Relaxed structures: In0.25Al0.3125Ga0.4375N/GaN on GaN(10−10)

Each layer is strained to the substrate's lattice, and an alloy is one quasirandom cell.

A superlattice of the two layers (Al10Ga46In8N64), relaxed in r2SCAN:
128
Lattice="10.362 0 0 0 6.364 0 0 0 22.4033" pbc="T T T"
N 5.97 1.446 0.915
N 0.697 1.578 0.926
In 3.86 1.567 0.927
N 5.735 4.922 0.894
Ga 9.094 1.553 0.981
N 0.663 4.782 0.969
Al 3.849 4.797 0.985
Ga 9.093 4.789 0.985
Ga 1.267 0.004 1.921
Ga 1.278 3.176 1.895
In 6.492 3.222 1.881
N 8.602 3.172 1.927
N 3.235 3.302 1.947
Al 6.498 6.325 1.884
N 3.191 6.241 1.975
N 8.407 6.345 1.977
N 0.565 0.146 3.722
N 0.68 3.037 3.733
N 5.865 6.224 3.673
Al 9.057 0.008 3.777
Ga 3.851 3.184 3.793
Ga 9.115 3.156 3.795
N 5.776 3.309 3.842
Ga 3.906 6.351 3.769
Al 1.292 1.574 4.715
In 1.235 4.793 4.727
N 3.319 4.786 4.668
Al 6.515 4.766 4.709
N 8.45 4.797 4.709
N 8.566 1.549 4.752
N 3.222 1.569 4.791
In 6.451 1.575 4.767
N 6.043 4.657 6.531
N 0.718 1.591 6.553
Ga 9.139 1.6 6.616
Ga 9.03 4.746 6.633
Al 3.789 1.603 6.656
N 5.656 1.734 6.703
In 3.916 4.745 6.661
N 0.615 4.76 6.733
Ga 1.265 0.004 7.593
In 6.482 0.042 7.629
N 8.59 0.016 7.584
N 8.401 3.143 7.612
Ga 1.248 3.166 7.604
Al 6.491 3.159 7.563
N 3.219 0.116 7.653
N 3.169 3.051 7.662
N 5.85 3.069 9.347
Al 9.044 3.179 9.422
N 0.555 3.293 9.408
N 0.669 6.257 9.431
Ga 3.837 0.021 9.504
Ga 3.895 3.153 9.455
Ga 9.104 6.362 9.458
N 5.76 0.119 9.591
Al 6.464 1.619 10.41
N 8.398 1.629 10.365
N 3.191 4.749 10.395
N 8.574 4.734 10.377
Al 1.264 4.754 10.368
In 1.27 1.618 10.453
N 3.364 1.613 10.471
In 6.468 4.741 10.476
N 5.894 1.62 12.237
N 0.706 4.772 12.208
Ga 3.931 1.6 12.3
Ga 8.996 1.6 12.268
Ga 3.813 4.771 12.279
Ga 9.109 4.771 12.253
N 0.563 1.594 12.432
N 5.746 4.772 12.445
N 3.232 0.019 13.202
Ga 6.46 0.018 13.23
Ga 1.277 3.193 13.236
N 3.227 3.17 13.213
N 8.415 3.208 13.2
N 8.413 6.347 13.184
Ga 1.279 6.356 13.226
Ga 6.465 3.185 13.257
Ga 3.875 0.006 15.045
Ga 9.056 0 15.039
Ga 9.058 3.188 15.047
N 5.829 0.02 15.068
N 0.645 3.197 15.071
Ga 3.873 3.182 15.05
N 5.825 3.172 15.082
N 0.645 6.353 15.064
Ga 1.281 1.592 15.977
N 3.233 1.593 15.975
Ga 6.47 1.595 15.998
N 8.425 1.593 15.973
Ga 1.286 4.776 15.992
N 3.238 4.777 15.957
Ga 6.466 4.777 15.973
N 8.417 4.777 15.973
N 0.651 1.594 17.823
Ga 3.873 1.594 17.818
N 5.827 1.598 17.827
Ga 9.061 1.594 17.823
N 0.643 4.773 17.822
Ga 3.881 4.775 17.788
N 5.833 4.771 17.811
Ga 9.056 4.773 17.817
Ga 6.47 0 18.722
N 8.422 0 18.745
Ga 1.287 3.189 18.744
N 3.241 3.202 18.721
Ga 6.467 3.187 18.748
N 3.236 6.349 18.712
Ga 1.285 6.36 18.738
N 8.42 3.185 18.754
N 5.829 0.004 20.541
Ga 3.876 6.343 20.544
N 0.643 3.203 20.584
Ga 3.878 3.209 20.559
N 5.837 3.183 20.598
Ga 9.057 3.194 20.603
N 0.643 6.344 20.576
Ga 9.06 6.352 20.589
N 3.188 1.591 21.338
Ga 1.258 1.589 21.468
Ga 6.507 1.567 21.477
N 8.458 1.585 21.526
Ga 1.299 4.777 21.528
Ga 6.447 4.803 21.502
N 3.258 4.78 21.571
N 8.408 4.777 21.55
